Relaxed crystal structures

Fe3Pb2 (R-3m), relaxed in r2SCAN:
{"group": "R-3m", "cell": {"a": 5.506, "c": 20.463}, "sites": [["Fe", "18h", 0.1571, 0.8429, 0.4517], ["Pb", "6c", 0, 0, 0.0965], ["Pb", "6c", 0, 0, 0.3294]]}

Fe3Si2 (R-3m), relaxed in r2SCAN:
{"group": "R-3m", "cell": {"a": 4.867, "c": 18.589}, "sites": [["Fe", "18h", 0.1657, 0.8343, 0.438], ["Si", "6c", 0, 0, 0.1186], ["Si", "6c", 0, 0, 0.3328]]}

Fe3Zn2 (R-3m), relaxed in r2SCAN:
{"group": "R-3m", "cell": {"a": 5.04, "c": 18.794}, "sites": [["Fe", "18h", 0.1677, 0.8323, 0.448], ["Zn", "6c", 0, 0, 0.0924], ["Zn", "6c", 0, 0, 0.3331]]}
